Relaxed structures from a DFT study of these cases:
- a 2-atom Ni cluster on θ-TaN(0001), with a full layer of NH in the places of the next N
- a single Ni adatom on θ-TaN(0001), with a full layer of NH in the places of the next N
- a 3-atom Ni cluster on θ-TaN(0001), with a full layer of NH in the places of the next N
- a 4-atom Ni cluster on θ-TaN(0001), with a full layer of NH in the places of the next N
- a 5-atom Ni cluster on θ-TaN(0001), with a full layer of NH in the places of the next N
- a 6-atom Ni cluster on θ-TaN(0001), with a full layer of NH in the places of the next N

They can include metastable forms and reference structures, such as a clean host or a free molecule. Learned potentials proposed many of the starting structures, and made any amorphous part.

A slab (H12N48NiTa48, net moment 1.5 μB), relaxed in PBEsol with the first 36 atoms held:
109
Lattice="10.1499 0 0 -5.0749 8.79 0 0 0 29.4" pbc="T T F"
Ta 0 0 2
Ta 5.075 0 2
Ta 2.537 1.465 2
Ta 7.612 1.465 2
Ta 0 2.93 2
Ta 5.075 2.93 2
Ta -2.538 4.395 2
Ta 2.537 4.395 2
Ta 0 5.86 2
Ta 5.075 5.86 2
Ta -2.538 7.325 2
Ta 2.537 7.325 2
N 3.383 0 3.44
N 8.458 0 3.44
N 0.846 1.465 3.44
N 5.921 1.465 3.44
N -1.692 2.93 3.44
N 3.383 2.93 3.44
N 0.846 4.395 3.44
N 5.921 4.395 3.44
N -1.692 5.86 3.44
N 3.383 5.86 3.44
N -4.229 7.325 3.44
N 0.846 7.325 3.44
Ta 0 0 4.88
Ta 5.075 0 4.88
Ta 2.537 1.465 4.88
Ta 7.612 1.465 4.88
Ta 0 2.93 4.88
Ta 5.075 2.93 4.88
Ta -2.538 4.395 4.88
Ta 2.537 4.395 4.88
Ta 0 5.86 4.88
Ta 5.075 5.86 4.88
Ta -2.538 7.325 4.88
Ta 2.537 7.325 4.88
N 3.384 -0.001 6.307
N 0.844 1.462 6.311
N 5.921 1.466 6.307
N 3.382 2.93 6.307
N 8.457 2.93 6.307
N 0.846 4.394 6.307
N 5.919 4.399 6.311
N -1.691 5.861 6.307
N 3.384 5.861 6.314
N 0.85 7.325 6.311
N 5.919 7.325 6.314
N 3.384 8.789 6.314
Ta 5.078 0.001 7.754
Ta 2.537 1.462 7.754
Ta 7.613 1.464 7.757
Ta -0.002 2.928 7.754
Ta 5.073 2.932 7.754
Ta -2.538 4.398 7.754
Ta 2.538 4.396 7.757
Ta 0.003 5.859 7.754
Ta 5.072 5.864 7.767
Ta -2.539 7.325 7.757
Ta 2.542 7.325 7.767
Ta 5.072 8.786 7.767
N 8.458 0 9.176
N 0.841 1.457 9.161
N 5.918 1.473 9.153
N 3.377 2.924 9.153
N 8.452 2.936 9.152
N 0.844 4.387 9.153
N 5.916 4.403 9.162
N -1.684 5.862 9.152
N 3.383 5.86 9.176
N -4.229 7.325 9.176
N 0.855 7.325 9.162
N -1.684 8.788 9.152
Ta 0.015 0.026 10.645
Ta 5.083 0.002 10.608
Ta 2.535 1.457 10.608
Ta 7.6 1.486 10.597
Ta -0.006 2.924 10.608
Ta 5.069 2.936 10.608
Ta -2.54 4.403 10.608
Ta 2.525 4.374 10.597
Ta 5.09 5.834 10.645
Ta 0.008 5.858 10.608
Ta -2.514 7.325 10.597
Ta 2.507 7.325 10.645
N 5.916 1.476 11.84
N 3.375 2.92 11.84
N 8.45 2.939 11.84
N 0.841 4.383 11.84
N -1.68 5.862 11.84
N -1.68 8.788 11.84
N 0.858 1.486 11.857
N 5.933 4.374 11.857
N 0.821 7.325 11.857
N 8.418 0.072 11.95
N 3.343 5.79 11.95
N -4.147 7.326 11.95
Ni 4.229 7.326 12.552
H 8.146 0.549 12.82
H 3.067 5.312 12.819
H -3.598 7.329 12.821
H 3.428 0.013 12.86
H 0.859 1.488 12.876
H 5.888 1.497 12.86
H 3.372 2.885 12.86
H -1.703 2.975 12.86
H 0.812 4.362 12.86
H 5.934 4.372 12.876
H -1.648 5.848 12.86
H 0.819 7.325 12.876

A slab (H12N48NiTa48, net moment 1.5 μB), relaxed in PBEsol with the first 36 atoms held:
109
Lattice="10.1499 0 0 -5.0749 8.79 0 0 0 29.4" pbc="T T F"
Ta 0 0 2
Ta 5.075 0 2
Ta 2.537 1.465 2
Ta 7.612 1.465 2
Ta 0 2.93 2
Ta 5.075 2.93 2
Ta -2.538 4.395 2
Ta 2.537 4.395 2
Ta 0 5.86 2
Ta 5.075 5.86 2
Ta -2.538 7.325 2
Ta 2.537 7.325 2
N 3.383 0 3.44
N 8.458 0 3.44
N 0.846 1.465 3.44
N 5.921 1.465 3.44
N -1.692 2.93 3.44
N 3.383 2.93 3.44
N 0.846 4.395 3.44
N 5.921 4.395 3.44
N -1.692 5.86 3.44
N 3.383 5.86 3.44
N -4.229 7.325 3.44
N 0.846 7.325 3.44
Ta 0 0 4.88
Ta 5.075 0 4.88
Ta 2.537 1.465 4.88
Ta 7.612 1.465 4.88
Ta 0 2.93 4.88
Ta 5.075 2.93 4.88
Ta -2.538 4.395 4.88
Ta 2.537 4.395 4.88
Ta 0 5.86 4.88
Ta 5.075 5.86 4.88
Ta -2.538 7.325 4.88
Ta 2.537 7.325 4.88
N 3.382 0 6.307
N 8.457 0 6.307
N 0.843 1.469 6.311
N 5.921 1.464 6.307
N -1.691 2.931 6.314
N 3.384 2.931 6.307
N 0.844 4.395 6.314
N 5.925 4.395 6.311
N -1.691 5.859 6.314
N 3.384 5.859 6.307
N -4.229 7.326 6.307
N 0.844 7.322 6.311
Ta 10.148 0.002 7.754
Ta 2.536 1.468 7.753
Ta 7.613 1.467 7.757
Ta -0.003 2.934 7.768
Ta 5.077 2.929 7.754
Ta -2.533 4.395 7.768
Ta 2.535 4.395 7.757
Ta -0.003 5.856 7.768
Ta 5.077 5.861 7.753
Ta -2.537 7.323 7.757
Ta 2.537 7.322 7.753
Ta -0.002 8.788 7.753
N 3.377 0.006 9.152
N 0.841 1.473 9.161
N 5.918 1.457 9.152
N -1.691 2.931 9.176
N 3.391 2.933 9.152
N 0.845 4.395 9.176
N 5.929 4.395 9.161
N -1.692 5.86 9.176
N 3.391 5.858 9.152
N -4.231 7.333 9.152
N 0.841 7.318 9.161
N 3.377 8.785 9.152
Ta 10.144 0.006 10.608
Ta 7.601 1.446 10.597
Ta 2.535 1.473 10.607
Ta 0.015 2.904 10.647
Ta 5.082 2.928 10.608
Ta 2.559 4.395 10.597
Ta 7.582 4.396 10.646
Ta 0.015 5.886 10.646
Ta 5.082 5.862 10.607
Ta -2.549 7.344 10.597
Ta 2.535 7.318 10.607
Ta -0.006 8.785 10.607
N 3.375 0.01 11.839
N 5.916 1.454 11.839
N 3.395 2.932 11.839
N 3.395 5.859 11.839
N -4.234 7.337 11.839
N 3.375 8.78 11.839
N 0.858 1.443 11.856
N 5.895 4.395 11.856
N 0.858 7.347 11.856
N 8.416 2.857 11.954
N 0.929 4.396 11.953
N -1.734 5.933 11.953
Ni -0.846 4.395 12.548
H 8.144 2.385 12.827
H 1.475 4.396 12.826
H -2.005 6.406 12.826
H 3.371 0.044 12.859
H 0.86 1.44 12.876
H 5.888 1.432 12.859
H 3.426 2.917 12.859
H 5.892 4.395 12.875
H 3.427 5.872 12.859
H 0.859 7.349 12.876
H 5.888 7.357 12.859
H 3.371 8.746 12.859

A slab (H12N48NiTa48, net moment 7.3 μB), relaxed in r2SCAN+rVV10 with the first 36 atoms held:
109
Lattice="10.1499 0 0 -5.0749 8.79 0 0 0 29.4" pbc="T T F"
Ta 0 0 2
Ta 5.075 0 2
Ta 2.537 1.465 2
Ta 7.612 1.465 2
Ta 0 2.93 2
Ta 5.075 2.93 2
Ta -2.538 4.395 2
Ta 2.537 4.395 2
Ta 0 5.86 2
Ta 5.075 5.86 2
Ta -2.538 7.325 2
Ta 2.537 7.325 2
N 3.383 0 3.44
N 8.458 0 3.44
N 0.846 1.465 3.44
N 5.921 1.465 3.44
N -1.692 2.93 3.44
N 3.383 2.93 3.44
N 0.846 4.395 3.44
N 5.921 4.395 3.44
N -1.692 5.86 3.44
N 3.383 5.86 3.44
N -4.229 7.325 3.44
N 0.846 7.325 3.44
Ta 0 0 4.88
Ta 5.075 0 4.88
Ta 2.537 1.465 4.88
Ta 7.612 1.465 4.88
Ta 0 2.93 4.88
Ta 5.075 2.93 4.88
Ta -2.538 4.395 4.88
Ta 2.537 4.395 4.88
Ta 0 5.86 4.88
Ta 5.075 5.86 4.88
Ta -2.538 7.325 4.88
Ta 2.537 7.325 4.88
N 0.844 1.462 6.317
N 5.921 1.466 6.313
N -1.693 2.93 6.313
N 3.383 2.93 6.313
N 0.846 4.395 6.312
N 5.919 4.398 6.318
N -1.692 5.86 6.313
N 3.384 5.862 6.319
N 0.849 7.325 6.317
N 5.918 7.325 6.319
N -1.692 8.789 6.312
N 3.384 8.788 6.319
Ta 5.077 0.001 7.765
Ta 2.537 1.463 7.765
Ta 7.613 1.464 7.767
Ta -0.002 2.928 7.765
Ta 5.073 2.932 7.766
Ta -2.538 4.397 7.766
Ta 2.538 4.396 7.768
Ta 0.002 5.859 7.765
Ta 5.073 5.864 7.779
Ta -2.539 7.325 7.768
Ta 2.542 7.325 7.779
Ta 5.073 8.786 7.779
N 8.456 0.002 9.194
N 0.84 1.456 9.177
N 5.925 1.472 9.168
N 3.377 2.929 9.169
N 8.45 2.93 9.168
N 0.847 4.39 9.168
N 5.916 4.403 9.179
N -1.688 5.864 9.169
N 3.381 5.859 9.195
N -4.228 7.326 9.195
N 0.856 7.325 9.177
N -1.689 8.787 9.168
Ta 2.524 1.464 10.629
Ta 7.603 1.48 10.623
Ta 0.002 2.917 10.63
Ta 5.078 2.945 10.632
Ta 2.525 4.382 10.621
Ta 7.598 4.399 10.632
Ta 0.007 5.87 10.629
Ta -2.521 7.329 10.621
Ta 0.009 8.782 10.63
Ta 0.015 0.036 10.672
Ta 5.092 5.827 10.67
Ta 2.498 7.328 10.672
N 3.398 0.011 11.86
N 0.857 1.487 11.882
N 5.906 1.471 11.863
N -1.69 2.945 11.863
N 3.382 2.915 11.862
N 0.829 4.388 11.86
N 5.933 4.372 11.884
N -1.677 5.853 11.861
N 0.821 7.326 11.882
N 8.421 0.058 11.994
N 3.328 5.773 11.998
N -4.114 7.326 12
Ni 4.252 7.303 12.605
H 8.142 0.542 12.846
H 3.418 0.03 12.872
H 0.864 1.495 12.893
H 5.871 1.483 12.875
H 3.383 2.876 12.874
H -1.684 2.983 12.875
H 0.801 4.381 12.872
H 5.939 4.363 12.895
H 3.094 5.314 12.877
H -1.645 5.833 12.873
H -3.61 7.301 12.886
H 0.808 7.324 12.893

A slab (H12N48NiTa48, net moment 1.8 μB), relaxed in RPBE with the first 36 atoms held:
109
Lattice="10.1499 0 0 -5.0749 8.79 0 0 0 29.4" pbc="T T F"
Ta 0 0 2
Ta 5.075 0 2
Ta 2.537 1.465 2
Ta 7.612 1.465 2
Ta 0 2.93 2
Ta 5.075 2.93 2
Ta -2.538 4.395 2
Ta 2.537 4.395 2
Ta 0 5.86 2
Ta 5.075 5.86 2
Ta -2.538 7.325 2
Ta 2.537 7.325 2
N 3.383 0 3.44
N 8.458 0 3.44
N 0.846 1.465 3.44
N 5.921 1.465 3.44
N -1.692 2.93 3.44
N 3.383 2.93 3.44
N 0.846 4.395 3.44
N 5.921 4.395 3.44
N -1.692 5.86 3.44
N 3.383 5.86 3.44
N -4.229 7.325 3.44
N 0.846 7.325 3.44
Ta 0 0 4.88
Ta 5.075 0 4.88
Ta 2.537 1.465 4.88
Ta 7.612 1.465 4.88
Ta 0 2.93 4.88
Ta 5.075 2.93 4.88
Ta -2.538 4.395 4.88
Ta 2.537 4.395 4.88
Ta 0 5.86 4.88
Ta 5.075 5.86 4.88
Ta -2.538 7.325 4.88
Ta 2.537 7.325 4.88
N 3.384 -0.001 6.334
N 0.844 1.462 6.339
N 5.921 1.466 6.334
N 3.382 2.93 6.334
N 8.457 2.93 6.334
N 0.846 4.394 6.334
N 5.919 4.398 6.339
N -1.692 5.861 6.334
N 3.384 5.861 6.34
N 0.849 7.325 6.339
N 5.919 7.325 6.34
N 3.384 8.789 6.34
Ta 5.078 0.001 7.809
Ta 2.537 1.462 7.809
Ta 7.613 1.464 7.812
Ta -0.002 2.928 7.809
Ta 5.073 2.932 7.809
Ta -2.538 4.398 7.809
Ta 2.538 4.396 7.812
Ta 0.003 5.859 7.809
Ta 5.072 5.864 7.824
Ta -2.539 7.325 7.812
Ta 2.542 7.325 7.824
Ta 5.072 8.786 7.824
N 0.84 1.455 9.246
N 5.919 1.473 9.234
N 3.377 2.925 9.234
N 8.452 2.935 9.234
N 0.844 4.387 9.234
N 5.915 4.405 9.246
N -1.684 5.863 9.234
N 0.857 7.325 9.246
N -1.684 8.787 9.234
N 3.384 5.861 9.258
N 5.919 7.325 9.258
N 3.384 8.789 9.258
Ta 5.083 0.001 10.719
Ta 2.534 1.457 10.719
Ta 7.602 1.483 10.707
Ta -0.005 2.923 10.719
Ta 5.069 2.937 10.719
Ta -2.541 4.403 10.719
Ta 2.527 4.377 10.707
Ta 0.008 5.859 10.719
Ta -2.516 7.325 10.707
Ta 0.012 0.021 10.763
Ta 5.087 5.839 10.764
Ta 2.512 7.325 10.763
N 3.395 -0.001 11.975
N 0.859 1.488 11.995
N 5.915 1.476 11.975
N -1.698 2.94 11.975
N 3.377 2.92 11.975
N 0.84 4.384 11.975
N 5.934 4.372 11.995
N -1.68 5.861 11.975
N 0.819 7.325 11.995
N 8.415 0.074 12.111
N 3.341 5.786 12.111
N -4.144 7.325 12.111
Ni 4.229 7.325 12.782
H 3.424 0.013 12.992
H 8.138 0.557 12.97
H 0.866 1.501 13.012
H 5.889 1.494 12.992
H 3.374 2.888 12.992
H -1.701 2.972 12.992
H 0.814 4.366 12.992
H 5.941 4.359 13.012
H 3.062 5.303 12.97
H -1.651 5.847 12.992
H -3.586 7.326 12.969
H 0.804 7.325 13.012

A slab (H12N48Ni2Ta48, net moment 1.9 μB), relaxed in PBEsol with the first 36 atoms held:
110
Lattice="10.1499 0 0 -5.0749 8.79 0 0 0 29.4" pbc="T T F"
Ta 0 0 2
Ta 5.075 0 2
Ta 2.537 1.465 2
Ta 7.612 1.465 2
Ta 0 2.93 2
Ta 5.075 2.93 2
Ta -2.538 4.395 2
Ta 2.537 4.395 2
Ta 0 5.86 2
Ta 5.075 5.86 2
Ta -2.538 7.325 2
Ta 2.537 7.325 2
N 3.383 0 3.44
N 8.458 0 3.44
N 0.846 1.465 3.44
N 5.921 1.465 3.44
N -1.692 2.93 3.44
N 3.383 2.93 3.44
N 0.846 4.395 3.44
N 5.921 4.395 3.44
N -1.692 5.86 3.44
N 3.383 5.86 3.44
N -4.229 7.325 3.44
N 0.846 7.325 3.44
Ta 0 0 4.88
Ta 5.075 0 4.88
Ta 2.537 1.465 4.88
Ta 7.612 1.465 4.88
Ta 0 2.93 4.88
Ta 5.075 2.93 4.88
Ta -2.538 4.395 4.88
Ta 2.537 4.395 4.88
Ta 0 5.86 4.88
Ta 5.075 5.86 4.88
Ta -2.538 7.325 4.88
Ta 2.537 7.325 4.88
N 3.383 0 6.308
N 8.458 0 6.309
N 0.845 1.464 6.309
N 5.919 1.467 6.31
N -1.692 2.93 6.307
N 3.383 2.93 6.31
N 0.847 4.395 6.309
N 5.92 4.395 6.311
N -1.691 5.86 6.309
N 3.384 5.86 6.31
N 0.846 7.326 6.309
N 5.92 7.323 6.311
Ta 5.073 0.003 7.759
Ta 2.535 1.464 7.758
Ta 7.609 1.467 7.758
Ta 0.001 2.929 7.757
Ta 5.073 2.934 7.763
Ta -2.537 4.396 7.757
Ta 2.54 4.395 7.755
Ta 0.004 5.86 7.756
Ta 5.074 5.857 7.763
Ta -2.538 7.323 7.758
Ta 2.538 7.324 7.756
Ta 5.072 8.786 7.759
N 8.448 -0.001 9.159
N 0.838 1.458 9.158
N 5.913 1.476 9.163
N -1.688 2.933 9.157
N 3.376 2.937 9.166
N 0.858 4.394 9.163
N 5.926 4.399 9.169
N -1.682 5.856 9.158
N 3.386 5.854 9.172
N 0.849 7.329 9.161
N 5.913 7.311 9.172
N -1.695 8.788 9.158
Ta 5.07 0.006 10.617
Ta 2.517 1.454 10.614
Ta 7.602 1.472 10.615
Ta 0.006 2.92 10.612
Ta 5.068 2.942 10.632
Ta -2.515 4.402 10.608
Ta 2.532 4.397 10.621
Ta 0.015 5.863 10.616
Ta 5.09 5.856 10.642
Ta -2.534 7.315 10.614
Ta 2.527 7.338 10.611
Ta 5.059 8.776 10.62
N 0.833 1.45 11.845
N -1.677 5.86 11.849
N -1.696 8.784 11.845
N 8.448 0.011 11.857
N 5.917 1.463 11.853
N -1.686 2.925 11.851
N 3.372 2.856 11.914
N 0.829 4.376 11.911
N -4.209 7.343 11.861
N 0.841 7.333 11.851
N 5.953 4.338 11.969
N 3.352 5.884 12.058
H 3 6.709 12.609
H 6.644 4.078 12.699
H 8.458 0.083 12.876
H 0.862 1.472 12.865
H 5.938 1.458 12.874
H 3.659 2.558 12.864
H -1.63 2.884 12.871
H 0.457 4.44 12.873
H -1.696 5.9 12.869
H 0.81 7.342 12.873
H -4.183 7.4 12.882
H -1.704 8.78 12.865
Ni 2.6 4.379 13.098
Ni 4.705 5.156 13.138

A slab (H12N48Ni2Ta48, net moment 2 μB), relaxed in PBEsol with the first 36 atoms held:
110
Lattice="10.1499 0 0 -5.0749 8.79 0 0 0 29.4" pbc="T T F"
Ta 0 0 2
Ta 5.075 0 2
Ta 2.537 1.465 2
Ta 7.612 1.465 2
Ta 0 2.93 2
Ta 5.075 2.93 2
Ta -2.538 4.395 2
Ta 2.537 4.395 2
Ta 0 5.86 2
Ta 5.075 5.86 2
Ta -2.538 7.325 2
Ta 2.537 7.325 2
N 3.383 0 3.44
N 8.458 0 3.44
N 0.846 1.465 3.44
N 5.921 1.465 3.44
N -1.692 2.93 3.44
N 3.383 2.93 3.44
N 0.846 4.395 3.44
N 5.921 4.395 3.44
N -1.692 5.86 3.44
N 3.383 5.86 3.44
N -4.229 7.325 3.44
N 0.846 7.325 3.44
Ta 0 0 4.88
Ta 5.075 0 4.88
Ta 2.537 1.465 4.88
Ta 7.612 1.465 4.88
Ta 0 2.93 4.88
Ta 5.075 2.93 4.88
Ta -2.538 4.395 4.88
Ta 2.537 4.395 4.88
Ta 0 5.86 4.88
Ta 5.075 5.86 4.88
Ta -2.538 7.325 4.88
Ta 2.537 7.325 4.88
N 3.383 0 6.308
N 8.457 0 6.309
N 0.845 1.464 6.309
N 5.919 1.467 6.31
N -1.692 2.93 6.307
N 3.383 2.93 6.31
N 0.847 4.395 6.309
N 5.92 4.395 6.311
N -1.691 5.861 6.309
N 3.384 5.86 6.309
N 0.846 7.326 6.309
N 5.92 7.323 6.311
Ta 5.073 0.003 7.757
Ta 2.534 1.464 7.757
Ta 7.609 1.467 7.757
Ta 0.001 2.928 7.756
Ta 5.072 2.934 7.761
Ta -2.536 4.395 7.756
Ta 2.54 4.395 7.754
Ta 0.004 5.86 7.755
Ta 5.074 5.857 7.761
Ta -2.538 7.323 7.757
Ta 2.538 7.324 7.755
Ta 5.071 8.786 7.758
N 8.447 0.001 9.158
N 0.837 1.457 9.157
N 5.913 1.477 9.162
N -1.688 2.934 9.155
N 3.376 2.936 9.164
N 0.86 4.395 9.162
N 5.928 4.399 9.168
N -1.68 5.856 9.156
N 3.387 5.854 9.17
N 0.848 7.33 9.158
N 5.913 7.312 9.17
N -1.695 8.788 9.157
Ta 5.07 0.007 10.615
Ta 2.516 1.456 10.611
Ta 7.602 1.474 10.613
Ta 0.008 2.921 10.61
Ta 5.067 2.943 10.629
Ta -2.513 4.405 10.606
Ta 2.533 4.397 10.616
Ta 0.016 5.864 10.614
Ta 5.093 5.856 10.637
Ta -2.534 7.314 10.61
Ta 2.528 7.338 10.609
Ta 5.058 8.776 10.617
N 0.833 1.449 11.843
N -1.685 2.925 11.85
N -1.674 5.861 11.848
N -1.697 8.785 11.842
N 8.447 0.012 11.855
N 5.918 1.463 11.851
N 3.374 2.853 11.914
N 0.833 4.376 11.906
N -4.208 7.343 11.858
N 0.842 7.336 11.85
N 5.953 4.337 11.968
N 3.35 5.886 12.061
H 2.997 6.712 12.611
H 6.639 4.064 12.7
H 8.453 0.083 12.875
H 0.859 1.465 12.864
H 5.936 1.452 12.872
H 3.66 2.54 12.86
H -1.629 2.88 12.87
H 0.477 4.439 12.875
H -1.695 5.897 12.869
H 0.808 7.343 12.872
H -4.183 7.402 12.88
H -1.708 8.774 12.863
Ni 2.615 4.373 13.092
Ni 4.707 5.162 13.13

A slab (H12N48Ni2Ta48, net moment 1.9 μB), relaxed in PBEsol with the first 36 atoms held:
110
Lattice="10.1499 0 0 -5.0749 8.79 0 0 0 29.4" pbc="T T F"
Ta 0 0 2
Ta 5.075 0 2
Ta 2.537 1.465 2
Ta 7.612 1.465 2
Ta 0 2.93 2
Ta 5.075 2.93 2
Ta -2.538 4.395 2
Ta 2.537 4.395 2
Ta 0 5.86 2
Ta 5.075 5.86 2
Ta -2.538 7.325 2
Ta 2.537 7.325 2
N 3.383 0 3.44
N 8.458 0 3.44
N 0.846 1.465 3.44
N 5.921 1.465 3.44
N -1.692 2.93 3.44
N 3.383 2.93 3.44
N 0.846 4.395 3.44
N 5.921 4.395 3.44
N -1.692 5.86 3.44
N 3.383 5.86 3.44
N -4.229 7.325 3.44
N 0.846 7.325 3.44
Ta 0 0 4.88
Ta 5.075 0 4.88
Ta 2.537 1.465 4.88
Ta 7.612 1.465 4.88
Ta 0 2.93 4.88
Ta 5.075 2.93 4.88
Ta -2.538 4.395 4.88
Ta 2.537 4.395 4.88
Ta 0 5.86 4.88
Ta 5.075 5.86 4.88
Ta -2.538 7.325 4.88
Ta 2.537 7.325 4.88
N 3.384 0 6.309
N 8.459 0 6.31
N 0.845 1.465 6.311
N 5.922 1.465 6.309
N -1.692 2.93 6.31
N 3.383 2.93 6.307
N 0.844 4.393 6.31
N 5.92 4.396 6.309
N -1.692 5.86 6.308
N 3.382 5.86 6.309
N -4.23 7.327 6.311
N 0.846 7.324 6.309
Ta -0.001 0.003 7.761
Ta 5.079 0 7.756
Ta 2.539 1.464 7.756
Ta 7.615 1.465 7.755
Ta -0.002 2.926 7.762
Ta 5.076 2.932 7.756
Ta 2.534 4.393 7.757
Ta 7.609 4.396 7.758
Ta -0.002 5.857 7.758
Ta 5.071 5.864 7.758
Ta -2.538 7.327 7.757
Ta 2.538 7.326 7.756
N 3.395 0.003 9.157
N 8.461 0.005 9.171
N 0.852 1.46 9.169
N 5.934 1.465 9.162
N 3.387 2.927 9.156
N 8.45 2.925 9.165
N 0.838 4.383 9.162
N 5.913 4.404 9.157
N -1.694 5.862 9.157
N 3.373 5.86 9.158
N -4.237 7.338 9.17
N 0.849 7.32 9.159
Ta 0.016 0.003 10.637
Ta 2.561 1.455 10.608
Ta 7.607 1.464 10.618
Ta -0.009 2.917 10.629
Ta 5.083 2.939 10.61
Ta 2.528 4.387 10.613
Ta 7.591 4.405 10.612
Ta -0.005 5.853 10.616
Ta 5.058 5.874 10.618
Ta -2.534 7.336 10.611
Ta 2.528 7.312 10.61
Ta 0.016 8.786 10.615
N 3.4 -0.001 11.847
N 3.391 2.934 11.849
N 5.909 4.41 11.844
N -1.697 5.866 11.843
N 5.91 1.484 11.902
N -1.698 3.009 11.921
N 0.843 4.396 11.851
N 3.372 5.848 11.855
N -4.209 7.309 11.86
N 0.841 7.314 11.851
N 0.89 1.53 11.966
N 3.347 8.762 12.067
H 2.979 7.94 12.613
H 1.516 1.84 12.735
H 5.587 1.428 12.882
H 3.445 2.972 12.869
H -1.406 3.355 12.854
H 0.862 4.409 12.873
H 5.934 4.393 12.864
H 3.381 5.779 12.875
H -1.708 5.879 12.864
H -4.182 7.243 12.881
H 0.804 7.304 12.873
H -1.7 8.759 12.868
Ni -0.341 0.666 13.123
Ni 7.732 1.498 13.09

A slab (H12N48Ni2Ta48, net moment 3.7 μB), relaxed in PBEsol with the first 36 atoms held:
110
Lattice="10.1499 0 0 -5.0749 8.79 0 0 0 29.4" pbc="T T F"
Ta 0 0 2
Ta 5.075 0 2
Ta 2.537 1.465 2
Ta 7.612 1.465 2
Ta 0 2.93 2
Ta 5.075 2.93 2
Ta -2.538 4.395 2
Ta 2.537 4.395 2
Ta 0 5.86 2
Ta 5.075 5.86 2
Ta -2.538 7.325 2
Ta 2.537 7.325 2
N 3.383 0 3.44
N 8.458 0 3.44
N 0.846 1.465 3.44
N 5.921 1.465 3.44
N -1.692 2.93 3.44
N 3.383 2.93 3.44
N 0.846 4.395 3.44
N 5.921 4.395 3.44
N -1.692 5.86 3.44
N 3.383 5.86 3.44
N -4.229 7.325 3.44
N 0.846 7.325 3.44
Ta 0 0 4.88
Ta 5.075 0 4.88
Ta 2.537 1.465 4.88
Ta 7.612 1.465 4.88
Ta 0 2.93 4.88
Ta 5.075 2.93 4.88
Ta -2.538 4.395 4.88
Ta 2.537 4.395 4.88
Ta 0 5.86 4.88
Ta 5.075 5.86 4.88
Ta -2.538 7.325 4.88
Ta 2.537 7.325 4.88
N 3.384 0.001 6.311
N 8.459 0 6.308
N 0.849 1.465 6.311
N 5.92 1.465 6.311
N -1.691 2.93 6.308
N 3.384 2.929 6.311
N 0.845 4.396 6.308
N 5.919 4.392 6.311
N -1.693 5.859 6.308
N 3.382 5.861 6.308
N 0.844 7.328 6.311
N 5.92 7.324 6.308
Ta 5.073 0.004 7.763
Ta 2.542 1.465 7.763
Ta 7.612 1.465 7.755
Ta 0.003 2.931 7.756
Ta 5.073 2.926 7.763
Ta 2.537 4.395 7.755
Ta 7.611 4.391 7.756
Ta -0.003 5.862 7.756
Ta 5.072 5.857 7.756
Ta -2.538 7.325 7.755
Ta 2.536 7.328 7.756
Ta -5.072 8.789 7.756
N 8.466 0.003 9.155
N 0.858 1.465 9.163
N 5.926 1.465 9.163
N -1.684 2.927 9.155
N 3.381 2.934 9.163
N 0.844 4.403 9.155
N 5.914 4.384 9.163
N -1.699 5.855 9.155
N 3.377 5.865 9.155
N 0.839 7.336 9.163
N 5.919 7.317 9.155
N -1.694 8.786 9.163
Ta 0.011 0.001 10.612
Ta 2.529 1.465 10.634
Ta 7.636 1.465 10.599
Ta 0.011 2.929 10.612
Ta 5.079 2.937 10.635
Ta 2.525 4.416 10.598
Ta 7.606 4.386 10.612
Ta -0.005 5.87 10.612
Ta 5.07 5.85 10.612
Ta -2.55 7.304 10.598
Ta 2.531 7.334 10.612
Ta 0.004 8.783 10.635
N 8.466 0 11.839
N -1.683 2.93 11.839
N 0.842 4.403 11.839
N -1.696 5.853 11.839
N 3.378 5.867 11.839
N 5.917 7.317 11.839
N 0.839 1.465 11.854
N 5.963 1.465 11.904
N 3.361 2.969 11.903
N 5.924 4.401 11.854
N 0.849 7.319 11.854
N -1.714 8.752 11.902
H 6.414 1.466 12.832
H 3.135 3.36 12.83
H -1.941 8.36 12.83
H 0.873 1.464 12.874
Ni 4.225 1.465 12.853
H -1.66 2.934 12.86
H 0.829 4.421 12.86
H 5.913 4.38 12.874
H -1.704 5.831 12.86
H 3.371 5.888 12.86
H 0.839 7.338 12.874
H 5.904 7.299 12.86
H 3.416 8.786 12.86
Ni 4.186 1.464 14.977
